Relaxed surfaces of LiIr2GeMg3Ga (P-3m1)

Miller indices refer to the conventional cell with roughly a = 4.3 Å, c = 16.6 Å. A slab's termination, or an adsorbate's site, needn't be the most stable one. Unless it was free, the lattice is the bulk crystal's, which may come from another functional.

A (0001) slab (2 Ga, 2 Ge, 4 Ir, 2 Li and 6 Mg atoms), relaxed in r2SCAN+rVV10:
16
Lattice="4.27 0 0 -2.135 3.6979 0 0 0 30.1266" pbc="T T F"
Li 2.135 1.233 7.21
Ge 0 0 8.447
Ir 0 2.465 8.725
Mg 2.135 1.233 10.01
Mg 0 2.465 11.462
Ga 0 0 12.912
Ir 2.135 1.233 12.908
Mg 0 2.465 14.357
Mg 2.135 1.233 15.77
Ga 0 0 17.214
Ir 0 2.465 17.219
Mg 2.135 1.233 18.665
Mg 0 2.465 20.116
Ir 2.135 1.233 21.402
Ge 0 0 21.679
Li 0 2.465 22.917
